Relaxed structures from a DFT study of Ca on Ga's site at the coherent twin boundary on (111) in GaAs (F-43m); a rotation twin

They can include metastable forms, forms that only their symmetry keeps from distorting, and reference structures, such as a clean host or a free molecule. Many lattices were held, and may come from another functional. Learned potentials proposed many of the starting structures, and made any amorphous part.

A periodic cell with the fault and a point defect at one site (120 As, 1 Ca and 119 Ga atoms, charge -1), relaxed in r2SCAN:
240
Lattice="12.0318 -6.9465 0 0 13.8931 0 0 0 32.7749" pbc="T T T"
As 9.99 -3.454 2.379
As 0.007 0.003 2.441
As 4.003 0.002 2.44
As 8.012 0.005 2.434
As 12.03 -0.013 2.434
As 2.005 3.464 2.44
As 6.051 3.493 2.377
As 10.036 3.477 2.434
As 4.011 6.934 2.434
As 8.03 6.951 2.434
As 2.004 10.376 2.379
As 6.005 10.423 2.434
Ga 11.977 -4.601 3.22
Ga 4.065 2.346 3.219
Ga 8.028 2.323 3.25
Ga 6.027 5.79 3.25
Ga 2.005 12.671 3.22
Ga 8.013 -4.624 3.251
Ga 6.006 -1.153 3.266
Ga 10.015 -1.157 3.251
Ga 2.005 5.776 3.266
Ga 10.036 5.793 3.265
Ga 0.003 9.25 3.251
Ga 4.007 9.25 3.251
As 11.83 -4.515 5.616
As 4.215 2.431 5.614
As 2.006 12.5 5.615
As 5.996 -1.148 5.721
As 9.984 -1.123 5.706
As 8.075 2.333 5.705
As 12.023 2.258 5.706
As 2.006 5.763 5.721
As 6.06 5.824 5.705
As 10.048 5.799 5.721
As 4.021 9.205 5.706
As 7.969 9.28 5.706
Ga 9.973 -5.751 6.509
Ga 8.003 -2.306 6.526
Ga 11.971 -2.289 6.51
Ga 6.071 1.196 6.509
Ga 10.027 1.156 6.535
Ga 8.041 4.641 6.525
Ga 4.074 4.657 6.509
Ga 2.006 8.081 6.526
Ga 6.017 8.103 6.534
Ga 0.008 11.509 6.509
Ga 4.004 11.509 6.51
Ca 2.007 1.157 6.596
As 10.036 -5.78 8.998
As 8.022 -2.316 9.002
As 12.029 -2.328 8.998
As 6.01 1.166 8.997
As 10.028 1.156 9.01
As 4.018 4.618 8.997
As 8.025 4.631 9.001
As 2.007 8.101 9.002
As 6.018 8.103 9.009
As 0.015 11.577 8.998
As 4 11.577 8.998
As 2.007 1.156 9.325
Ga 8.028 -4.634 9.821
Ga 6.011 -1.156 9.807
Ga 10.032 -1.163 9.822
Ga 8.017 2.313 9.821
Ga 2.007 5.78 9.807
Ga 6.013 5.783 9.821
Ga 10.035 5.791 9.807
Ga 0.003 9.266 9.822
Ga 4.011 9.266 9.822
Ga 12.018 -4.623 9.907
Ga 4.028 2.323 9.906
Ga 2.007 12.716 9.906
As 8.022 -4.625 12.285
As 6.015 -1.156 12.273
As 10.024 -1.159 12.285
As 8.027 2.321 12.284
As 2.009 5.783 12.273
As 6.026 5.788 12.284
As 10.034 5.791 12.273
As 0.007 9.257 12.285
As 4.01 9.257 12.285
As 11.998 -4.61 12.352
As 4.051 2.336 12.351
As 2.008 12.693 12.351
Ga 6.014 -3.472 13.093
Ga 10.005 -3.459 13.143
Ga 0.002 -0.001 13.109
Ga 4.014 -0.001 13.108
Ga 8.019 0.003 13.093
Ga 2.008 3.473 13.108
Ga 6.044 3.487 13.143
Ga 10.035 3.475 13.093
Ga 0.002 6.94 13.094
Ga 4.015 6.94 13.093
Ga 8.029 6.95 13.093
Ga 2.009 10.391 13.143
As 6.016 -3.471 15.556
As 10.014 -3.464 15.592
As 4.016 -0.001 15.568
As 8.021 0.002 15.555
As 2.008 3.477 15.568
As 6.033 3.482 15.592
As 10.031 3.475 15.555
As 0.003 6.944 15.556
As 4.013 6.944 15.555
As 8.026 6.948 15.556
As 2.008 10.403 15.592
As -0.001 13.892 15.569
Ga 10.026 -5.788 16.382
Ga 4.014 -2.318 16.382
Ga 8.01 -2.307 16.39
Ga 2.007 1.158 16.376
Ga 6.021 1.158 16.381
Ga 10.029 1.158 16.37
Ga 0.001 4.633 16.382
Ga 4.015 4.633 16.381
Ga 8.036 4.639 16.39
Ga 2.008 8.089 16.39
Ga 6.018 8.105 16.37
Ga 0.001 11.575 16.382
As 10.026 -5.789 18.838
As 4.012 -2.315 18.838
As 8.016 -2.311 18.844
As 2.006 1.159 18.834
As 6.018 1.158 18.838
As 10.027 1.159 18.829
As 0.001 4.633 18.838
As 4.011 4.634 18.838
As 8.028 4.636 18.843
As 2.006 8.098 18.844
As 6.017 8.105 18.829
As -0.001 11.578 18.838
Ga 2.005 -1.158 19.65
Ga -0.001 2.317 19.65
Ga 4.012 2.317 19.649
Ga 6.017 5.791 19.65
Ga 8.02 -4.63 19.65
Ga 6.013 -1.155 19.66
Ga 10.026 -1.156 19.651
Ga 8.023 2.317 19.65
Ga 2.005 5.786 19.66
Ga 10.03 5.791 19.659
Ga 0 9.261 19.65
Ga 4.012 9.262 19.65
As 8.02 -4.63 22.104
As 12.03 -4.63 22.103
As 2.004 -1.156 22.103
As 6.013 -1.155 22.11
As 10.026 -1.156 22.104
As 4.01 2.317 22.102
As 8.02 2.317 22.104
As 2.004 5.788 22.11
As 6.015 5.791 22.103
As 10.027 5.791 22.11
As -0.001 9.264 22.103
As 4.01 9.264 22.103
Ga 6.015 -3.473 22.928
Ga 10.025 -3.472 22.927
Ga 0.001 0.002 22.928
Ga 4.007 0.003 22.928
Ga 8.021 0.002 22.928
Ga 12.03 0.002 22.928
Ga 2.004 3.472 22.927
Ga 6.014 3.475 22.927
Ga 10.025 3.473 22.927
Ga 4.01 6.948 22.927
Ga 8.019 6.948 22.927
Ga 2.004 10.421 22.927
As 6.015 -3.473 25.393
As 10.025 -3.472 25.394
As 0.001 0.003 25.392
As 4.006 0.003 25.391
As 8.02 0.001 25.392
As 12.029 0.002 25.393
As 2.003 3.472 25.391
As 6.013 3.475 25.394
As 10.024 3.474 25.392
As 4.009 6.949 25.392
As 8.019 6.948 25.392
As 2.003 10.422 25.394
Ga 8.02 -4.63 26.215
Ga 2.004 -1.155 26.217
Ga 6.012 -1.155 26.207
Ga 10.025 -1.156 26.215
Ga -0.001 2.317 26.216
Ga 4.008 2.317 26.216
Ga 8.02 2.317 26.215
Ga 12.03 2.318 26.215
Ga 2.003 5.788 26.206
Ga 6.014 5.791 26.214
Ga 10.028 5.792 26.207
Ga 4.01 9.264 26.215
As 8.019 -4.63 28.664
As 12.03 -4.631 28.665
As 2.003 -1.157 28.666
As 6.008 -1.154 28.652
As 10.024 -1.157 28.664
As 4.007 2.315 28.665
As 8.019 2.316 28.664
As 12.03 2.315 28.664
As 2.003 5.782 28.652
As 6.014 5.79 28.663
As 10.03 5.793 28.652
As 4.009 9.261 28.664
Ga 10.025 -5.789 29.483
Ga 4.01 -2.315 29.483
Ga 8.01 -2.309 29.47
Ga 2.003 1.158 29.491
Ga 6.013 1.158 29.482
Ga 10.025 1.159 29.486
Ga -0.001 4.632 29.482
Ga 4.008 4.632 29.482
Ga 8.029 4.637 29.469
Ga 12.029 4.632 29.483
Ga 2.004 8.093 29.47
Ga 6.014 8.105 29.487
As 10.028 -5.786 31.931
As 7.999 -2.304 31.914
As 12.029 -2.319 31.93
As 2.003 1.157 31.942
As 6.012 1.16 31.93
As 10.025 1.157 31.938
As 4.01 4.627 31.93
As 8.04 4.642 31.913
As 2.004 8.08 31.914
As 6.015 8.103 31.938
As 0.003 11.577 31.93
As 4.006 11.577 31.931
Ga 10 -3.459 32.72
Ga 6.039 3.487 32.719
Ga 2.004 10.391 32.721
Ga 4.01 -0.001 32.767
Ga 8.014 0.005 32.757
Ga 12.029 -0.007 32.757
Ga 2.004 3.474 32.767
Ga 10.033 3.475 32.757
Ga 4.011 6.938 32.757
Ga 12.03 6.945 32.768
Ga 8.026 6.951 32.757
Ga 6.008 10.421 32.757

A periodic cell with the fault and a point defect at one site (120 As, 1 Ca and 119 Ga atoms, charge -1), relaxed in r2SCAN:
240
Lattice="12.0318 -6.9465 0 0 13.8931 0 0 0 32.7749" pbc="T T T"
As 10.018 -3.466 2.424
As 0.004 0.002 2.435
As 4.011 0.006 2.444
As 8.018 0.002 2.434
As 12.021 0.004 2.424
As 2.011 3.47 2.444
As 6.01 3.47 2.445
As 10.035 3.481 2.424
As 4.011 6.943 2.434
As 8.032 6.951 2.423
As 2.007 10.409 2.424
As 6.014 10.409 2.424
Ga 12.02 -4.621 3.241
Ga 6.014 -1.172 3.241
Ga 8.033 2.326 3.241
Ga 1.992 5.795 3.241
Ga 6.031 5.795 3.241
Ga 2.009 12.72 3.241
Ga 8.021 -4.631 3.253
Ga 10.022 -1.155 3.259
Ga 4.011 2.316 3.311
Ga 10.032 5.792 3.259
Ga 0 9.262 3.252
Ga 4.011 9.257 3.259
As 8.021 -4.631 5.701
As 12.009 -4.618 5.681
As 6.016 -1.183 5.681
As 10.022 -1.155 5.71
As 8.043 2.329 5.68
As 1.982 5.802 5.68
As 6.037 5.802 5.68
As 10.03 5.792 5.71
As -0.001 9.263 5.7
As 4.01 9.258 5.711
As 2.005 12.71 5.681
As 4.01 2.316 5.768
Ga 10.021 -5.785 6.538
Ga 8.021 -2.321 6.538
Ga 12.028 -2.313 6.537
Ga 1.945 1.124 6.502
Ga 6.076 1.124 6.502
Ga 10.032 1.162 6.538
Ga 8.024 4.634 6.536
Ga 4.01 4.702 6.502
Ga 2 8.108 6.538
Ga 6.021 8.108 6.538
Ga 0 11.572 6.538
Ga 4.011 11.575 6.537
As 1.744 1.008 8.899
As 6.272 1.009 8.9
As 4.009 4.931 8.899
As 8.061 -2.358 9.005
As 4.009 -2.297 9.005
As 10.083 1.144 9.005
As 0.014 4.622 9.005
As 8.005 4.623 9.004
As 11.989 4.588 9.005
As 9.967 8.09 9.005
As 1.987 8.162 9.005
As 6.031 8.162 9.005
Ca 4.008 2.316 9.708
Ga 11.963 -4.658 9.81
Ga 8.02 -4.631 9.836
Ga 6.07 -1.202 9.81
Ga 10.04 -1.166 9.815
Ga 8.086 2.289 9.809
Ga 12.03 2.315 9.836
Ga 10.01 5.78 9.815
Ga 1.993 5.86 9.81
Ga 6.024 5.86 9.809
Ga 4.009 9.279 9.815
Ga 1.947 12.691 9.81
As 8.02 -4.631 12.294
As 2.01 -1.154 12.278
As 6.009 -1.154 12.278
As 10.028 -1.16 12.277
As 0.005 2.318 12.278
As 8.013 2.318 12.277
As 12.03 2.316 12.294
As 2.005 5.782 12.278
As 6.014 5.781 12.277
As 10.022 5.787 12.277
As 4.009 9.266 12.277
As 4.009 2.315 12.471
Ga 6.013 -3.465 13.097
Ga 10.033 -3.477 13.096
Ga -0.001 0 13.087
Ga 8.019 0.001 13.086
Ga 10.017 3.47 13.096
Ga 0.004 6.941 13.097
Ga 4.009 6.945 13.086
Ga 8.013 6.941 13.096
Ga 2.005 10.428 13.096
Ga 4.009 0.005 13.153
Ga 2.008 3.47 13.152
Ga 6.01 3.47 13.153
As 10.024 -3.469 15.56
As 0.001 0.001 15.552
As 4.01 -0.03 15.603
As 8.019 0.001 15.552
As 12.027 -0.001 15.561
As 1.978 3.489 15.603
As 6.042 3.489 15.603
As 10.027 3.478 15.56
As 4.01 6.945 15.552
As 8.025 6.946 15.56
As 2.008 10.417 15.561
As 6.012 10.417 15.561
Ga 10.028 -5.786 16.37
Ga 8.016 -2.314 16.37
Ga 12.014 -2.306 16.405
Ga 2.004 1.158 16.378
Ga 6.015 1.158 16.377
Ga 10.023 1.16 16.37
Ga 4.01 4.631 16.377
Ga 8.037 4.641 16.405
Ga 2.004 8.1 16.37
Ga 6.016 8.101 16.37
Ga 0.003 11.579 16.37
Ga 4.01 11.558 16.405
As 10.028 -5.788 18.832
As 8.02 -2.315 18.832
As 2.003 1.156 18.838
As 6.018 1.156 18.838
As 10.025 1.159 18.832
As 4.011 4.633 18.838
As 2.006 8.102 18.832
As 6.016 8.102 18.832
As 0.002 11.578 18.832
As 12.022 -2.31 18.857
As 8.032 4.637 18.857
As 4.011 11.565 18.857
Ga 8.021 -4.631 19.647
Ga 4.01 2.315 19.648
Ga 0 9.261 19.647
Ga 12.03 -4.632 19.654
Ga 6.016 -1.159 19.654
Ga 10.017 -1.153 19.66
Ga 8.022 2.315 19.654
Ga 2.004 5.789 19.654
Ga 6.016 5.79 19.654
Ga 10.036 5.794 19.659
Ga 4.011 9.251 19.66
Ga 2.004 12.734 19.654
As 8.021 -4.632 22.104
As 6.017 -1.159 22.109
As 10.023 -1.156 22.113
As -0.001 2.314 22.109
As 4.011 2.315 22.105
As 8.023 2.315 22.11
As 2.006 5.789 22.109
As 6.017 5.789 22.109
As 10.032 5.791 22.113
As 0.001 9.261 22.104
As 4.011 9.256 22.113
As 2.005 12.734 22.109
Ga 6.016 -3.475 22.929
Ga 10.025 -3.474 22.929
Ga 0.002 0 22.936
Ga 4.011 -0.001 22.928
Ga 8.019 0.001 22.935
Ga 2.005 3.472 22.928
Ga 6.016 3.473 22.928
Ga 10.028 3.473 22.929
Ga -0.001 6.946 22.929
Ga 4.011 6.943 22.935
Ga 8.022 6.946 22.929
Ga 2.005 10.418 22.929
As 6.017 -3.474 25.398
As 10.028 -3.474 25.398
As 0.002 0 25.402
As 4.012 0 25.396
As 8.022 0 25.402
As 2.007 3.472 25.396
As 6.017 3.472 25.397
As 10.028 3.472 25.398
As 0.001 6.946 25.398
As 4.012 6.945 25.402
As 8.023 6.946 25.398
As 2.006 10.419 25.398
Ga 8.023 -4.631 26.218
Ga 2.008 -1.158 26.218
Ga 6.016 -1.158 26.218
Ga 10.029 -1.159 26.218
Ga 0.002 2.316 26.218
Ga 4.012 2.315 26.218
Ga 8.022 2.316 26.218
Ga 2.006 5.787 26.218
Ga 6.018 5.787 26.218
Ga 10.027 5.788 26.218
Ga 0.002 9.261 26.218
Ga 4.012 9.262 26.218
As 8.023 -4.632 28.668
As 2.008 -1.158 28.668
As 6.016 -1.157 28.668
As 10.029 -1.159 28.669
As 0.003 2.316 28.668
As 4.012 2.315 28.669
As 8.021 2.315 28.668
As 2.007 5.786 28.668
As 6.017 5.787 28.668
As 10.027 5.787 28.669
As 0.001 9.261 28.668
As 4.012 9.263 28.669
Ga 10.03 -5.789 29.485
Ga 4.012 -2.315 29.49
Ga 8.021 -2.315 29.484
Ga 2.007 1.157 29.489
Ga 6.017 1.158 29.489
Ga 10.027 1.158 29.484
Ga 0.003 4.63 29.49
Ga 4.012 4.63 29.489
Ga 8.021 4.63 29.49
Ga 2.007 8.102 29.484
Ga 6.017 8.103 29.484
Ga 0.003 11.578 29.485
As 10.031 -5.787 31.934
As 4.011 -2.313 31.941
As 8.018 -2.314 31.934
As 2.007 1.158 31.941
As 6.016 1.158 31.941
As 10.024 1.16 31.934
As 0.003 4.629 31.941
As 4.012 4.63 31.941
As 8.02 4.629 31.941
As 2.006 8.1 31.934
As 6.017 8.1 31.934
As 0.005 11.579 31.934
Ga 10.023 -3.47 32.752
Ga 0.002 0 32.761
Ga 4.012 0.004 32.768
Ga 8.022 0 32.76
Ga 12.028 0.001 32.752
Ga 2.01 3.471 32.768
Ga 6.014 3.471 32.769
Ga 10.032 3.477 32.752
Ga 4.012 6.946 32.76
Ga 8.028 6.948 32.752
Ga 2.008 10.414 32.752
Ga 6.016 10.414 32.752

A periodic cell with the fault and a point defect at one site (120 As, 1 Ca and 119 Ga atoms, charge -1), relaxed in r2SCAN:
240
Lattice="12.0318 -6.9465 0 0 13.8931 0 0 0 32.7749" pbc="T T T"
As 4.01 -0.252 2.337
As 1.792 3.597 2.339
As 6.232 3.598 2.338
As 9.976 -3.455 2.435
As 0.017 0.01 2.446
As 8.005 0.009 2.445
As 11.991 0.034 2.435
As 10.078 3.491 2.436
As 4.011 6.927 2.445
As 8.063 6.981 2.436
As 1.996 10.366 2.436
As 6.026 10.367 2.436
Ga 11.978 -4.598 3.234
Ga 6.017 -1.222 3.234
Ga 8.077 2.348 3.234
Ga 1.951 5.82 3.234
Ga 6.072 5.821 3.234
Ga 2.006 12.671 3.235
Ga 8.022 -4.632 3.253
Ga 10.01 -1.148 3.252
Ca 4.012 2.312 3.26
Ga 10.045 5.798 3.252
Ga 4.012 9.242 3.252
Ga 0.001 9.261 3.253
As 8.021 -4.631 5.713
As 10.022 -1.155 5.714
As 2.01 -1.148 5.709
As 6.01 -1.148 5.708
As 0.01 2.316 5.708
As 8.01 2.316 5.708
As 2.01 5.781 5.708
As 6.01 5.78 5.708
As 10.029 5.791 5.715
As -0.001 9.263 5.713
As 4.01 9.258 5.714
As 4.01 2.317 5.985
Ga 10.035 -5.78 6.529
Ga 4.01 -2.313 6.532
Ga 8.01 -2.312 6.529
Ga 10.018 1.166 6.529
Ga 0.001 4.631 6.532
Ga 8.019 4.631 6.533
Ga 2.002 8.094 6.529
Ga 6.018 8.094 6.529
Ga 0.011 11.581 6.529
Ga 1.998 1.155 6.611
Ga 6.023 1.155 6.611
Ga 4.01 4.641 6.61
As 4.009 -2.31 9.013
As 8.022 -2.317 9.007
As 10.028 1.158 9.007
As 0.002 4.629 9.013
As 8.016 4.629 9.013
As 12.029 4.63 9.008
As 2.003 8.108 9.007
As 6.015 8.108 9.007
As 10.023 8.104 9.007
As 1.974 1.141 9.071
As 6.044 1.141 9.071
As 4.009 4.667 9.071
Ga 8.019 -4.631 9.823
Ga 10.027 -1.159 9.824
Ga 4.009 2.317 9.814
Ga 12.03 2.316 9.824
Ga 10.022 5.788 9.824
Ga 4.009 9.266 9.824
Ga 12.013 -4.628 9.853
Ga 6.021 -1.173 9.853
Ga 8.037 2.318 9.854
Ga 1.993 5.803 9.853
Ga 6.025 5.803 9.853
Ga 1.997 12.721 9.854
As 8.019 -4.63 12.284
As 12.022 -4.625 12.305
As 6.014 -1.166 12.305
As 10.023 -1.156 12.284
As 4.009 2.317 12.28
As 8.027 2.322 12.305
As 12.03 2.317 12.284
As 1.995 5.795 12.305
As 6.023 5.795 12.305
As 10.026 5.791 12.285
As 4.009 9.262 12.284
As 2.004 12.727 12.306
Ga 12.029 -6.946 13.105
Ga 10.017 -3.468 13.11
Ga 4.009 0.004 13.104
Ga 8.02 0 13.104
Ga 12.022 0.005 13.11
Ga 2.005 3.473 13.103
Ga 6.012 3.473 13.105
Ga 10.031 3.479 13.11
Ga 4.009 6.949 13.104
Ga 8.027 6.951 13.11
Ga 2.004 10.412 13.11
Ga 6.014 10.413 13.11
As 12.03 -6.946 15.562
As 10.021 -3.47 15.565
As 4.009 0.001 15.56
As 8.02 0.001 15.562
As 12.027 0.003 15.565
As 2.004 3.474 15.56
As 6.014 3.474 15.562
As 10.028 3.476 15.565
As 4.009 6.948 15.561
As 8.023 6.95 15.565
As 2.003 10.417 15.565
As 6.014 10.417 15.565
Ga 10.026 -5.787 16.381
Ga 8.017 -2.314 16.381
Ga 12.029 -2.314 16.375
Ga 2.003 1.159 16.377
Ga 6.014 1.159 16.377
Ga 10.023 1.16 16.38
Ga 4.008 4.632 16.377
Ga 8.02 4.632 16.375
Ga 2.003 8.103 16.381
Ga 6.014 8.103 16.38
Ga 0 11.579 16.381
Ga 4.009 11.577 16.375
As 10.027 -5.788 18.834
As 4.01 -2.316 18.829
As 8.02 -2.314 18.834
As 2.005 1.158 18.832
As 6.016 1.158 18.832
As 10.025 1.159 18.834
As -0.001 4.631 18.829
As 4.01 4.631 18.832
As 8.021 4.632 18.83
As 2.005 8.103 18.834
As 6.015 8.103 18.834
As 0.001 11.578 18.835
Ga 8.02 -4.631 19.649
Ga 2.006 -1.158 19.649
Ga 6.013 -1.158 19.649
Ga 10.027 -1.158 19.649
Ga 0 2.317 19.648
Ga 4.01 2.316 19.649
Ga 8.02 2.317 19.649
Ga 2.003 5.787 19.648
Ga 6.016 5.787 19.649
Ga 10.025 5.789 19.65
Ga -0.001 9.262 19.649
Ga 4.01 9.263 19.65
As 8.022 -4.632 22.1
As 2.009 -1.159 22.099
As 6.014 -1.159 22.099
As 10.028 -1.158 22.1
As 0.002 2.318 22.098
As 4.012 2.315 22.1
As 8.022 2.317 22.099
As 2.005 5.786 22.098
As 6.019 5.786 22.099
As 10.027 5.788 22.1
As 0.001 9.261 22.1
As 4.012 9.262 22.1
Ga 6.017 -3.474 22.926
Ga 10.026 -3.474 22.925
Ga 0.003 0.001 22.916
Ga 4.011 0 22.927
Ga 8.019 0.001 22.917
Ga 2.007 3.472 22.927
Ga 6.016 3.472 22.928
Ga 10.028 3.472 22.925
Ga 0.001 6.947 22.926
Ga 4.011 6.943 22.916
Ga 8.021 6.947 22.926
Ga 2.005 10.419 22.925
As 6.019 -3.475 25.389
As 10.028 -3.474 25.389
As 0.009 0.003 25.377
As 4.013 0 25.391
As 8.017 0.002 25.376
As 2.009 3.472 25.391
As 6.017 3.471 25.391
As 10.03 3.473 25.389
As 0.002 6.946 25.389
As 4.013 6.938 25.376
As 8.024 6.946 25.389
As 2.008 10.418 25.389
Ga 8.024 -4.632 26.215
Ga 2.007 -1.157 26.211
Ga 6.019 -1.158 26.21
Ga 10.019 -1.153 26.197
Ga 0.003 2.314 26.21
Ga 4.013 2.315 26.22
Ga 8.024 2.313 26.21
Ga 2.009 5.788 26.21
Ga 6.017 5.788 26.211
Ga 10.04 5.794 26.197
Ga 4.013 9.249 26.197
Ga 0.003 9.261 26.215
As 10.007 -1.146 28.639
As 10.05 5.8 28.64
As 4.013 9.236 28.639
As 8.024 -4.632 28.665
As 2.011 -1.158 28.657
As 6.014 -1.158 28.656
As 0.005 2.318 28.657
As 4.013 2.315 28.669
As 8.021 2.317 28.656
As 2.006 5.785 28.657
As 6.019 5.785 28.657
As 0.002 9.261 28.665
Ga 12.008 -2.301 29.444
Ga 8.05 4.645 29.443
Ga 4.013 11.547 29.444
Ga 10.035 -5.784 29.484
Ga 8.016 -2.314 29.483
Ga 2.007 1.157 29.494
Ga 6.019 1.157 29.493
Ga 10.023 1.162 29.483
Ga 4.013 4.631 29.494
Ga 2.005 8.096 29.483
Ga 6.02 8.097 29.483
Ga 0.01 11.579 29.484
As 10.036 -5.784 31.936
As 8.013 -2.313 31.936
As 11.995 -2.295 31.876
As 2.013 1.161 31.942
As 6.011 1.161 31.941
As 10.02 1.163 31.936
As 4.012 4.623 31.942
As 8.06 4.652 31.876
As 2.005 8.094 31.936
As 6.019 8.094 31.936
As 4.012 11.534 31.876
As 0.011 11.58 31.936
Ga 4.012 -0.066 32.717
Ga 1.95 3.506 32.718
Ga 6.075 3.506 32.717
Ga 10.022 -3.466 32.753
Ga 0.01 0.004 32.765
Ga 8.014 0.004 32.764
Ga 12.023 0.001 32.753
Ga 10.035 3.481 32.754
Ga 4.013 6.937 32.764
Ga 8.034 6.947 32.753
Ga 2.011 10.41 32.754
Ga 6.013 10.41 32.754
